Relaxed structures from a DFT study of these cases, among others:
- the reaction Al(NMe2)* + F* + HNMe2(g) → Al(NMe2)2* + HF(g) at a top Al atom (originally bonded to 3 F and 3 O) on fluorinated α-Al2O3(0001), with 10.2 F per nm²
- the reaction Al(NMe2)2* + F* → Al vacancy + AlF(NMe2)2(g) at a top Al atom (originally bonded to 3 F and 3 O) on fluorinated α-Al2O3(0001), with 10.2 F per nm²
- the reaction Al* + 3 F* → Al vacancy + AlF3(g) at a top Al atom (originally bonded to 3 F and 3 O) on fluorinated α-Al2O3(0001), with 10.2 F per nm²
- the reaction Al* + 3 F* + 2 HNMe2(g) → Al vacancy + AlF(NMe2)2(g) + 2 HF(g) at a top Al atom (originally bonded to 3 F and 3 O) on fluorinated α-Al2O3(0001), with 10.2 F per nm²
- gaseous AlF(NMe2)2
- the reaction Al(NMe2)* + F* + Ga(NMe2)3(g) → Al(NMe2)2* + GaF(NMe2)2(g) at a top Al atom (originally bonded to 3 F and 3 O) on fluorinated α-Al2O3(0001), with 10.2 F per nm²
- the reaction Al* + 3 F* + 2 Ga(NMe2)3(g) → Al vacancy + AlF(NMe2)2(g) + 2 GaF(NMe2)2(g) at a top Al atom (originally bonded to 3 F and 3 O) on fluorinated α-Al2O3(0001), with 10.2 F per nm²
- a top Al atom (originally bonded to 3 F and 3 O) carrying 1 NMe2 (the surface has 1 F fewer) on fluorinated α-Al2O3(0001), with 10.2 F per nm²

They can include metastable forms and reference structures, such as a clean host or a free molecule. Learned potentials proposed many of the starting structures, and made any amorphous part.

A slab (Al56C4F26H12N2O70), relaxed in r2SCAN+rVV10 with the first 42 atoms held:
170
Lattice="12.5758 0 0 -6.2879 10.891 0 0 0 30" pbc="T T F"
F 8.126 1.446 6.001
F 3.639 3.002 6.001
F -0.848 4.56 6
F 7.23 6.113 6.001
F 2.74 7.672 6
F -1.755 9.225 6
F 6.331 10.783 6
Al 0.031 0.167 7.603
Al 8.114 1.724 7.604
Al 3.624 3.28 7.603
Al -0.867 4.836 7.604
Al 7.217 6.391 7.604
Al 2.726 7.947 7.604
Al -1.766 9.503 7.603
F 8.436 0.029 8.319
F 3.944 1.584 8.319
F -0.547 3.14 8.318
F 7.538 4.697 8.318
F 3.046 6.253 8.318
F -1.445 7.808 8.318
F 6.639 9.364 8.318
O 11.106 0.622 8.385
O 1.325 1.072 8.357
O 6.614 2.178 8.385
O 9.409 2.628 8.357
O 2.123 3.734 8.385
O 4.918 4.184 8.357
O -2.368 5.29 8.385
O 0.427 5.74 8.357
O 5.716 6.846 8.385
O -4.065 7.295 8.357
O 1.225 8.402 8.385
O 4.02 8.852 8.357
O -3.267 9.957 8.384
O -0.472 10.407 8.357
Al 5.508 1.033 9.221
Al 1.017 2.589 9.221
Al 9.102 4.145 9.221
Al 4.61 5.701 9.221
Al 0.118 7.257 9.221
Al -4.372 8.813 9.221
Al 3.712 10.369 9.221
Al 2.662 0.476 9.54
Al 10.747 2.028 9.542
Al 1.764 5.135 9.545
Al -2.73 6.686 9.545
Al 5.358 8.248 9.536
Al 0.87 9.809 9.537
Al 6.251 3.578 9.551
O 4.291 0.111 10.465
O 6.813 0.521 10.495
O 9.612 0.901 10.462
O -0.2 1.668 10.467
O 2.324 2.084 10.491
O 5.117 2.452 10.476
O 7.877 3.219 10.473
O 10.404 3.636 10.488
O 0.626 4.013 10.47
O 3.384 4.782 10.464
O 5.914 5.193 10.479
O 8.708 5.563 10.47
O -1.106 6.334 10.481
O 1.419 6.751 10.491
O 4.22 7.124 10.461
O 6.985 7.886 10.463
O -3.062 8.3 10.49
O -0.271 8.676 10.466
O 2.493 9.444 10.464
O 5.021 9.864 10.484
O -4.762 10.233 10.456
Al 0.026 0.017 11.286
Al 8.102 1.573 11.31
Al 3.605 3.129 11.319
Al -0.89 4.666 11.306
Al 7.193 6.221 11.295
Al 2.717 7.787 11.286
Al -1.776 9.354 11.257
Al 5.371 1.038 11.841
Al 0.891 2.591 11.83
Al 8.946 4.137 11.838
Al 4.468 5.694 11.818
Al -0.016 7.237 11.826
Al -4.52 8.798 11.805
Al 3.603 10.37 11.799
O 8.384 0.156 12.624
O 11.155 0.523 12.622
O 2.171 3.622 12.647
O 4.681 4.062 12.627
O -2.328 5.176 12.639
O 5.754 6.741 12.614
O 8.283 7.143 12.637
O 1.26 8.294 12.621
O 3.797 8.709 12.629
O 6.56 9.478 12.637
O -3.243 9.863 12.592
O 1.107 0.931 12.654
O 3.865 1.684 12.662
O 6.662 2.045 12.653
O 9.18 2.491 12.659
O -0.628 3.255 12.657
O 7.434 4.79 12.672
O 0.197 5.593 12.659
O 2.953 6.367 12.652
O -1.508 7.916 12.701
O -0.697 10.231 12.654
Al 5.416 8.35 13.55
Al 0.999 9.915 13.462
Al 2.751 0.587 13.612
Al 10.799 2.14 13.573
Al 1.819 5.236 13.599
Al -2.671 6.761 13.594
Al 6.262 3.653 13.659
Al -2.023 9.315 13.807
Al 12.465 0.025 13.867
Al 7.905 1.54 13.938
Al 3.509 3.118 13.934
Al -1.014 4.688 13.913
Al 7.054 6.22 13.876
Al 2.565 7.76 13.889
O 6.882 0.27 14.734
O 2.369 1.971 14.748
F 5.055 2.733 14.73
O 10.451 3.539 14.747
O 1.427 6.677 14.734
O 6.737 7.744 14.738
O -3.083 8.183 14.694
O 2.299 9.296 14.706
O 5.084 9.759 14.712
F 9.518 1.009 14.807
O -0.434 1.526 14.759
O 7.662 3.06 14.795
F 0.545 4.119 14.822
O 3.146 4.656 14.772
O 5.96 5.126 14.756
F 8.628 5.678 14.808
O -1.333 6.214 14.775
F 4.129 7.239 14.81
F -4.849 10.357 14.802
O -2.227 10.738 14.798
Al 0.865 2.426 15.519
Al 8.947 3.985 15.52
Al 4.45 5.541 15.525
Al -4.573 8.667 15.479
Al 3.585 10.214 15.456
Al -0.024 6.962 15.732
Al -0.778 10.865 15.831
N -0.443 8.825 16.335
H -2.329 7.867 16.781
H 1.478 9.692 16.792
F 0.871 2.58 17.142
F 8.913 4.279 17.127
F 4.43 5.809 17.136
F 0.151 6.111 17.14
F -4.587 8.921 17.093
F 3.543 10.449 17.076
H 3.267 0.929 17.321
N 5.373 0.982 17.269
C -1.585 8.477 17.278
C 0.705 9.125 17.285
H 7.45 1.292 17.487
H 3.961 2.531 17.605
H 6.465 2.746 17.707
H 1.136 8.204 17.687
H -2.059 9.383 17.661
C 4.104 1.454 17.787
C 6.498 1.66 17.882
H -1.193 7.908 18.12
H 0.324 9.717 18.118
H 4.027 1.301 18.872
H 6.519 1.509 18.97

A slab (Al56C4F26H12N2O70), relaxed in r2SCAN+rVV10 with the first 42 atoms held:
170
Lattice="12.5758 0 0 -6.2879 10.891 0 0 0 30" pbc="T T F"
F 8.126 1.446 6.001
F 3.639 3.002 6.001
F -0.848 4.56 6
F 7.23 6.113 6.001
F 2.74 7.672 6
F -1.755 9.225 6
F 6.331 10.783 6
Al 0.031 0.167 7.603
Al 8.114 1.724 7.604
Al 3.624 3.28 7.603
Al -0.867 4.836 7.604
Al 7.217 6.391 7.604
Al 2.726 7.947 7.604
Al -1.766 9.503 7.603
F 8.436 0.029 8.319
F 3.944 1.584 8.319
F -0.547 3.14 8.318
F 7.538 4.697 8.318
F 3.046 6.253 8.318
F -1.445 7.808 8.318
F 6.639 9.364 8.318
O 11.106 0.622 8.385
O 1.325 1.072 8.357
O 6.614 2.178 8.385
O 9.409 2.628 8.357
O 2.123 3.734 8.385
O 4.918 4.184 8.357
O -2.368 5.29 8.385
O 0.427 5.74 8.357
O 5.716 6.846 8.385
O -4.065 7.295 8.357
O 1.225 8.402 8.385
O 4.02 8.852 8.357
O -3.267 9.957 8.384
O -0.472 10.407 8.357
Al 5.508 1.033 9.221
Al 1.017 2.589 9.221
Al 9.102 4.145 9.221
Al 4.61 5.701 9.221
Al 0.118 7.257 9.221
Al -4.372 8.813 9.221
Al 3.712 10.369 9.221
Al 2.663 0.474 9.549
Al 10.749 2.024 9.537
Al 1.772 5.134 9.548
Al -2.721 6.697 9.532
Al 5.355 8.251 9.535
Al 0.864 9.805 9.542
Al 6.241 3.574 9.552
O 4.282 0.115 10.481
O 6.81 0.525 10.487
O 9.604 0.899 10.459
O -0.204 1.67 10.46
O 2.329 2.078 10.518
O 5.104 2.455 10.496
O 7.881 3.224 10.463
O 10.41 3.639 10.485
O 0.636 4.01 10.467
O 3.399 4.771 10.491
O 5.917 5.191 10.487
O 8.721 5.571 10.454
O -1.097 6.332 10.465
O 1.425 6.748 10.487
O 4.22 7.123 10.461
O 6.984 7.892 10.457
O -3.067 8.305 10.482
O -0.273 8.678 10.465
O 2.487 9.445 10.463
O 5.013 9.858 10.478
O -4.767 10.234 10.459
Al 0.007 0.014 11.278
Al 8.097 1.565 11.287
Al -0.869 4.676 11.285
Al 7.21 6.242 11.267
Al 2.71 7.786 11.288
Al -1.784 9.343 11.294
Al 3.596 3.126 11.405
Al 5.365 1.029 11.842
Al 0.906 2.585 11.833
Al 8.992 4.143 11.794
Al 4.479 5.694 11.819
Al -0.014 7.25 11.819
Al -4.513 8.817 11.81
Al 3.56 10.363 11.811
O 8.339 0.138 12.65
O 11.133 0.511 12.603
O 1.084 0.911 12.636
O 6.655 2.084 12.617
O 9.182 2.485 12.628
O -0.623 3.246 12.645
O 7.492 4.841 12.608
O -2.316 5.182 12.619
O 0.21 5.59 12.644
O 2.972 6.358 12.649
O 5.767 6.745 12.606
O 8.29 7.164 12.637
O -1.533 7.913 12.643
O 1.264 8.294 12.625
O 3.781 8.709 12.633
O 6.546 9.467 12.635
O -3.233 9.847 12.619
O -0.71 10.256 12.65
O 2.191 3.611 12.659
O 4.725 4.04 12.695
O 3.913 1.705 12.779
Al 10.788 2.123 13.539
Al 6.375 3.735 13.467
Al 2.709 0.556 13.592
Al 1.862 5.206 13.568
Al -2.66 6.789 13.565
Al 5.404 8.347 13.556
Al 0.908 9.905 13.591
Al 7.92 1.545 13.888
Al -1.008 4.677 13.871
Al 7.079 6.26 13.858
Al 2.56 7.785 13.878
Al -1.938 9.329 13.886
Al 6.146 10.887 13.861
Al 3.558 3.027 14.191
O 6.813 0.429 14.72
O -0.508 1.491 14.739
O 2.216 1.954 14.698
O 7.659 3.108 14.683
O 10.454 3.533 14.715
O 5.972 5.102 14.686
O 1.472 6.629 14.72
O 6.745 7.746 14.75
O -3.041 8.175 14.729
O 5.043 9.748 14.702
F 9.481 1.012 14.816
F 0.524 4.126 14.818
O 3.169 4.65 14.806
F 8.631 5.682 14.791
O -1.328 6.183 14.754
F 4.148 7.253 14.755
F -0.351 8.76 14.778
O 2.259 9.296 14.768
F -4.885 10.333 14.806
O -2.292 10.8 14.783
Al 0.74 2.426 15.491
Al 8.955 3.992 15.463
Al 4.484 5.584 15.485
Al -0.026 7.087 15.5
Al -4.539 8.653 15.496
Al 3.56 10.211 15.498
Al 5.346 0.579 15.75
N 4.673 2.382 15.93
H 6.443 3.584 16.267
H 2.965 1.259 16.696
C 5.625 3.153 16.807
C 3.589 2.103 16.964
F 0.637 2.67 17.104
H 2.972 2.989 17.117
F 8.838 4.182 17.08
F 4.45 6.024 17.062
F -0.02 7.271 17.121
F -4.596 8.897 17.109
F 3.667 10.465 17.107
H 7.673 0.278 17.341
N -0.657 10.645 17.296
H 5.094 3.936 17.354
H 6.035 2.475 17.563
H -2.641 10.024 17.658
H 4.073 1.864 17.91
C 0.645 10.628 17.935
H 1.019 9.605 18.082
C -1.664 10.033 18.141
H -1.404 8.994 18.378
H 6.907 0.217 18.924
H -1.775 10.566 19.099

A slab (Al56C4F26H12N2O70), relaxed in r2SCAN+rVV10 with the first 42 atoms held:
170
Lattice="12.5758 0 0 -6.2879 10.891 0 0 0 30" pbc="T T F"
F 8.126 1.446 6.001
F 3.639 3.002 6.001
F -0.848 4.56 6
F 7.23 6.113 6.001
F 2.74 7.672 6
F -1.755 9.225 6
F 6.331 10.783 6
Al 0.031 0.167 7.603
Al 8.114 1.724 7.604
Al 3.624 3.28 7.603
Al -0.867 4.836 7.604
Al 7.217 6.391 7.604
Al 2.726 7.947 7.604
Al -1.766 9.503 7.603
F 8.436 0.029 8.319
F 3.944 1.584 8.319
F -0.547 3.14 8.318
F 7.538 4.697 8.318
F 3.046 6.253 8.318
F -1.445 7.808 8.318
F 6.639 9.364 8.318
O 11.106 0.622 8.385
O 1.325 1.072 8.357
O 6.614 2.178 8.385
O 9.409 2.628 8.357
O 2.123 3.734 8.385
O 4.918 4.184 8.357
O -2.368 5.29 8.385
O 0.427 5.74 8.357
O 5.716 6.846 8.385
O -4.065 7.295 8.357
O 1.225 8.402 8.385
O 4.02 8.852 8.357
O -3.267 9.957 8.384
O -0.472 10.407 8.357
Al 5.508 1.033 9.221
Al 1.017 2.589 9.221
Al 9.102 4.145 9.221
Al 4.61 5.701 9.221
Al 0.118 7.257 9.221
Al -4.372 8.813 9.221
Al 3.712 10.369 9.221
Al 2.671 0.478 9.54
Al 10.746 2.033 9.537
Al 1.765 5.134 9.547
Al -2.729 6.691 9.541
Al 5.36 8.244 9.536
Al 0.868 9.808 9.54
Al 6.253 3.582 9.553
O 4.298 0.109 10.476
O 6.816 0.524 10.502
O 9.61 0.901 10.465
O -0.201 1.673 10.453
O 2.327 2.083 10.492
O 5.126 2.452 10.487
O 7.878 3.225 10.467
O 10.41 3.641 10.481
O 0.628 4.012 10.477
O 3.388 4.776 10.468
O 5.916 5.196 10.48
O 8.711 5.57 10.473
O -1.107 6.34 10.464
O 1.421 6.75 10.478
O 4.223 7.122 10.466
O 6.987 7.889 10.46
O -3.064 8.31 10.486
O -0.27 8.688 10.474
O 2.495 9.441 10.463
O 5.02 9.857 10.477
O -4.753 10.242 10.463
Al 0.019 0.024 11.251
Al 8.096 1.578 11.307
Al 3.608 3.126 11.331
Al -0.894 4.68 11.308
Al 7.191 6.227 11.307
Al 2.71 7.772 11.281
Al -1.781 9.351 11.286
Al 0.893 2.611 11.829
Al 8.954 4.172 11.829
Al 4.474 5.681 11.828
Al -0.022 7.239 11.815
Al -4.487 8.799 11.802
Al 3.59 10.356 11.789
Al 5.393 1.058 11.858
O 11.178 0.503 12.585
O 9.193 2.517 12.623
O 4.706 4.053 12.641
O -2.302 5.166 12.643
O 0.203 5.604 12.626
O 5.771 6.729 12.624
O 8.299 7.164 12.633
O 1.269 8.288 12.61
O 3.792 8.699 12.636
O 6.578 9.46 12.613
O -3.208 9.859 12.626
O 8.392 0.134 12.652
O 1.084 0.958 12.651
O 3.871 1.673 12.675
O 6.708 2.046 12.688
O -0.631 3.226 12.661
O 2.196 3.598 12.657
O 7.445 4.799 12.667
O 2.956 6.347 12.656
O -1.523 7.922 12.664
O -0.684 10.286 12.709
Al 2.692 0.564 13.548
Al 10.759 2.109 13.506
Al 5.44 8.31 13.535
Al 0.955 9.889 13.505
Al 1.807 5.186 13.641
Al -2.679 6.779 13.621
Al 6.314 3.662 13.692
Al 6.19 10.823 13.81
Al 8.078 1.613 13.932
Al 3.555 3.119 13.948
Al -0.962 4.673 13.91
Al 7.12 6.237 13.907
Al 2.582 7.75 13.861
Al -1.89 9.325 13.876
F 7.011 0.384 14.711
F 5.106 2.738 14.749
F 0.589 4.25 14.722
F 8.708 5.725 14.695
O 1.48 6.669 14.743
O 6.789 7.79 14.735
O 5.059 9.712 14.659
F -2.271 10.809 14.732
O 9.649 1.102 14.804
O -0.487 1.439 14.825
O 2.481 1.961 14.805
O 7.734 3.098 14.84
O 10.538 3.522 14.816
O 3.195 4.656 14.785
O 6.005 5.149 14.778
O -1.311 6.211 14.773
F 4.15 7.25 14.804
O -3.027 8.261 14.751
F -0.355 8.837 14.839
O 2.224 9.266 14.751
O -4.895 10.584 14.922
Al 3.531 10.259 15.255
Al -4.552 8.823 15.446
Al 4.485 5.562 15.509
Al -0.02 7.126 15.492
Al 1.111 1.413 15.649
Al 9.022 3.923 15.719
Al 10.923 1.584 16.28
H -0.193 3.959 16.792
F 9.779 2.668 17.005
F 8.692 4.9 17.015
N 3.927 10.766 17.025
F 4.399 5.864 17.125
F 0.016 7.333 17.123
F -4.613 9.017 17.098
H 8.259 0.73 17.206
N 0.158 1.893 17.234
H 5.664 9.547 17.251
C 0.201 3.346 17.598
C 4.71 9.73 17.742
C 8.946 0.106 17.778
H 1.223 3.668 17.811
H 4.158 8.784 17.763
H 2.172 10.038 17.976
H 0.72 0.078 18.216
C 0.544 1.127 18.449
H -0.414 3.508 18.486
H 9.144 0.603 18.73
H 4.893 10.028 18.776
H 1.465 1.543 18.866
H -0.234 1.204 19.212

A slab (Al56C4F26H12N2O70), relaxed in r2SCAN+rVV10 with the first 42 atoms held:
170
Lattice="12.5758 0 0 -6.2879 10.891 0 0 0 30" pbc="T T F"
F 8.126 1.446 6.001
F 3.639 3.002 6.001
F -0.848 4.56 6
F 7.23 6.113 6.001
F 2.74 7.672 6
F -1.755 9.225 6
F 6.331 10.783 6
Al 0.031 0.167 7.603
Al 8.114 1.724 7.604
Al 3.624 3.28 7.603
Al -0.867 4.836 7.604
Al 7.217 6.391 7.604
Al 2.726 7.947 7.604
Al -1.766 9.503 7.603
F 8.436 0.029 8.319
F 3.944 1.584 8.319
F -0.547 3.14 8.318
F 7.538 4.697 8.318
F 3.046 6.253 8.318
F -1.445 7.808 8.318
F 6.639 9.364 8.318
O 11.106 0.622 8.385
O 1.325 1.072 8.357
O 6.614 2.178 8.385
O 9.409 2.628 8.357
O 2.123 3.734 8.385
O 4.918 4.184 8.357
O -2.368 5.29 8.385
O 0.427 5.74 8.357
O 5.716 6.846 8.385
O -4.065 7.295 8.357
O 1.225 8.402 8.385
O 4.02 8.852 8.357
O -3.267 9.957 8.384
O -0.472 10.407 8.357
Al 5.508 1.033 9.221
Al 1.017 2.589 9.221
Al 9.102 4.145 9.221
Al 4.61 5.701 9.221
Al 0.118 7.257 9.221
Al -4.372 8.813 9.221
Al 3.712 10.369 9.221
Al 2.671 0.478 9.54
Al 10.746 2.032 9.536
Al 1.765 5.134 9.547
Al -2.729 6.691 9.541
Al 5.36 8.244 9.535
Al 0.868 9.808 9.54
Al 6.253 3.582 9.553
O 4.298 0.11 10.476
O 6.816 0.524 10.503
O 9.61 0.901 10.466
O -0.201 1.673 10.453
O 2.327 2.083 10.492
O 5.126 2.452 10.487
O 7.878 3.225 10.468
O 10.41 3.641 10.481
O 0.628 4.012 10.477
O 3.388 4.776 10.468
O 5.916 5.196 10.481
O 8.711 5.57 10.473
O -1.107 6.34 10.464
O 1.421 6.75 10.478
O 4.223 7.122 10.466
O 6.987 7.889 10.46
O -3.064 8.31 10.486
O -0.27 8.688 10.475
O 2.495 9.441 10.463
O 5.019 9.857 10.477
O -4.753 10.242 10.463
Al 0.018 0.024 11.251
Al 8.096 1.578 11.307
Al 3.608 3.125 11.331
Al -0.894 4.68 11.308
Al 7.191 6.227 11.307
Al 2.71 7.772 11.281
Al -1.781 9.351 11.286
Al 0.893 2.611 11.829
Al 8.954 4.171 11.829
Al 4.474 5.681 11.828
Al -0.023 7.239 11.814
Al -4.487 8.799 11.802
Al 3.59 10.356 11.789
Al 5.393 1.058 11.858
O 11.178 0.503 12.586
O 9.193 2.517 12.623
O 4.706 4.052 12.641
O -2.302 5.166 12.643
O 0.203 5.604 12.626
O 5.771 6.729 12.624
O 8.299 7.164 12.633
O 1.269 8.288 12.61
O 3.792 8.699 12.636
O 6.578 9.46 12.613
O -3.208 9.858 12.626
O 8.392 0.133 12.653
O 1.084 0.958 12.652
O 3.872 1.673 12.675
O 6.708 2.046 12.688
O -0.63 3.226 12.661
O 2.196 3.598 12.657
O 7.445 4.799 12.667
O 2.956 6.347 12.657
O -1.524 7.922 12.664
O -0.684 10.286 12.709
Al 2.692 0.564 13.547
Al 10.759 2.109 13.507
Al 5.44 8.31 13.535
Al 0.955 9.889 13.505
Al 1.807 5.186 13.641
Al -2.68 6.779 13.621
Al 6.314 3.662 13.693
Al 6.19 10.823 13.81
Al 8.078 1.612 13.932
Al 3.555 3.119 13.948
Al -0.962 4.673 13.91
Al 7.12 6.237 13.907
Al 2.582 7.75 13.861
Al -1.89 9.325 13.876
F 7.012 0.383 14.712
F 5.106 2.738 14.749
F 0.588 4.25 14.722
F 8.707 5.725 14.695
O 1.48 6.669 14.743
O 6.788 7.79 14.735
O 5.06 9.712 14.659
F -2.271 10.809 14.732
O 9.649 1.102 14.805
O -0.487 1.439 14.826
O 2.481 1.961 14.806
O 7.735 3.098 14.841
O 10.537 3.523 14.814
O 3.194 4.656 14.785
O 6.005 5.149 14.778
O -1.311 6.212 14.773
F 4.15 7.25 14.804
O -3.027 8.262 14.751
F -0.355 8.837 14.839
O 2.224 9.265 14.751
O -4.895 10.584 14.922
Al 3.531 10.259 15.254
Al -4.552 8.823 15.447
Al 4.485 5.562 15.509
Al -0.02 7.125 15.492
Al 1.112 1.411 15.65
Al 9.023 3.923 15.718
Al 10.925 1.579 16.283
H -0.186 3.954 16.792
F 9.783 2.667 17.005
F 8.694 4.899 17.015
N 3.926 10.763 17.025
F 4.399 5.863 17.125
F 0.016 7.334 17.123
F -4.614 9.017 17.098
H 8.259 0.73 17.204
N 0.159 1.887 17.236
H 5.659 9.54 17.252
C 0.203 3.34 17.6
C 4.706 9.725 17.742
C 8.945 0.105 17.777
H 1.225 3.66 17.818
H 4.151 8.781 17.762
H 2.169 10.038 17.973
H 0.716 0.07 18.218
C 0.542 1.12 18.451
H -0.414 3.505 18.485
H 9.142 0.6 18.73
H 4.888 10.022 18.776
H 1.463 1.534 18.87
H -0.237 1.198 19.213

A slab (Al56C4F26H12N2O70), relaxed in r2SCAN+rVV10 with the first 42 atoms held:
170
Lattice="12.5758 0 0 -6.2879 10.891 0 0 0 30" pbc="T T F"
F 8.126 1.446 6.001
F 3.639 3.002 6.001
F -0.848 4.56 6
F 7.23 6.113 6.001
F 2.74 7.672 6
F -1.755 9.225 6
F 6.331 10.783 6
Al 0.031 0.167 7.603
Al 8.114 1.724 7.604
Al 3.624 3.28 7.603
Al -0.867 4.836 7.604
Al 7.217 6.391 7.604
Al 2.726 7.947 7.604
Al -1.766 9.503 7.603
F 8.436 0.029 8.319
F 3.944 1.584 8.319
F -0.547 3.14 8.318
F 7.538 4.697 8.318
F 3.046 6.253 8.318
F -1.445 7.808 8.318
F 6.639 9.364 8.318
O 11.106 0.622 8.385
O 1.325 1.072 8.357
O 6.614 2.178 8.385
O 9.409 2.628 8.357
O 2.123 3.734 8.385
O 4.918 4.184 8.357
O -2.368 5.29 8.385
O 0.427 5.74 8.357
O 5.716 6.846 8.385
O -4.065 7.295 8.357
O 1.225 8.402 8.385
O 4.02 8.852 8.357
O -3.267 9.957 8.384
O -0.472 10.407 8.357
Al 5.508 1.033 9.221
Al 1.017 2.589 9.221
Al 9.102 4.145 9.221
Al 4.61 5.701 9.221
Al 0.118 7.257 9.221
Al -4.372 8.813 9.221
Al 3.712 10.369 9.221
Al 2.671 0.477 9.542
Al 10.75 2.031 9.536
Al 6.249 3.583 9.548
Al 1.766 5.133 9.55
Al -2.727 6.693 9.538
Al 5.358 8.246 9.539
Al 0.868 9.806 9.539
O 4.299 0.105 10.472
O 6.815 0.521 10.494
O 9.615 0.903 10.472
O -0.202 1.666 10.466
O 2.324 2.081 10.496
O 5.124 2.451 10.481
O 7.873 3.229 10.455
O 10.412 3.64 10.479
O 0.626 4.009 10.478
O 3.386 4.776 10.468
O 5.914 5.197 10.476
O 8.71 5.572 10.47
O -1.105 6.338 10.463
O 1.422 6.75 10.482
O 4.221 7.124 10.465
O 6.986 7.895 10.459
O -3.062 8.308 10.483
O -0.266 8.684 10.473
O 2.496 9.442 10.463
O 5.018 9.867 10.492
O -4.75 10.244 10.469
Al 0.03 0.018 11.282
Al 8.084 1.577 11.288
Al 3.61 3.124 11.336
Al -0.893 4.684 11.305
Al 7.184 6.233 11.3
Al 2.713 7.774 11.289
Al -1.777 9.345 11.283
Al 0.901 2.606 11.834
Al 8.938 4.183 11.812
Al 4.47 5.682 11.83
Al -0.008 7.234 11.815
Al -4.486 8.801 11.807
Al 3.59 10.357 11.797
Al 5.383 1.048 11.853
O 8.383 0.137 12.643
O 11.178 0.522 12.642
O 9.155 2.524 12.585
O 4.701 4.05 12.633
O -2.298 5.146 12.638
O 0.202 5.594 12.63
O 5.773 6.736 12.612
O 8.304 7.157 12.623
O 1.28 8.287 12.617
O 3.8 8.706 12.639
O 6.582 9.481 12.621
O -3.195 9.849 12.619
O 1.072 0.964 12.68
O 3.869 1.667 12.663
O 6.69 2.045 12.674
O -0.628 3.211 12.669
O 2.192 3.598 12.662
O 7.437 4.799 12.656
O 2.957 6.349 12.661
O -1.51 7.91 12.656
O -0.675 10.276 12.701
Al 10.7 2.13 13.415
Al 2.7 0.551 13.55
Al 5.456 8.321 13.533
Al 0.965 9.883 13.511
Al -2.664 6.77 13.596
Al 6.294 3.664 13.681
Al 1.807 5.183 13.656
Al 8.035 1.614 13.91
Al -0.96 4.641 13.917
Al 7.112 6.231 13.893
Al 2.596 7.753 13.875
Al -1.877 9.312 13.872
Al 6.21 10.855 13.886
Al 3.54 3.105 13.958
F 6.999 0.378 14.708
F 5.102 2.731 14.74
F 0.575 4.254 14.748
F 8.734 5.695 14.66
O 1.48 6.674 14.748
O 6.802 7.776 14.722
O -3.004 8.23 14.734
O 5.085 9.703 14.671
F -2.241 10.793 14.726
O 9.611 1.102 14.757
O 2.492 1.926 14.787
O 7.723 3.096 14.824
O 10.494 3.452 14.781
O 3.196 4.652 14.785
O 5.995 5.146 14.755
O -1.321 6.176 14.775
F 4.156 7.247 14.803
F -0.339 8.818 14.83
O 2.257 9.284 14.759
O -4.835 10.53 14.901
O -0.425 1.403 15.117
Al 3.579 10.261 15.284
Al -4.526 8.78 15.45
Al 4.488 5.554 15.517
Al -0.029 7.102 15.492
Al 8.918 4.037 15.74
Al 1.262 1.28 15.779
Al 10.659 1.795 16.112
H -0.769 4.195 16.795
F 8.181 5.021 16.884
N 10.253 0.031 17.007
F 4.417 5.876 17.126
F -0.046 7.31 17.122
F -4.545 8.935 17.096
H 8.156 0.405 17.221
N 9.979 3.139 17.222
H 5.966 10.221 17.236
F 1.081 1.541 17.396
C -1.5 4.091 17.597
C 2.679 10.786 17.749
H -1.915 5.076 17.825
H 2.409 9.729 17.841
C 5.028 10.242 17.785
H 4.749 9.207 18.001
H 8.243 2.416 18.21
C 9.173 2.929 18.442
H -0.976 3.719 18.48
H 5.199 10.76 18.731
H 9.043 0.307 18.754
H 8.912 3.901 18.86
H 9.732 2.361 19.19
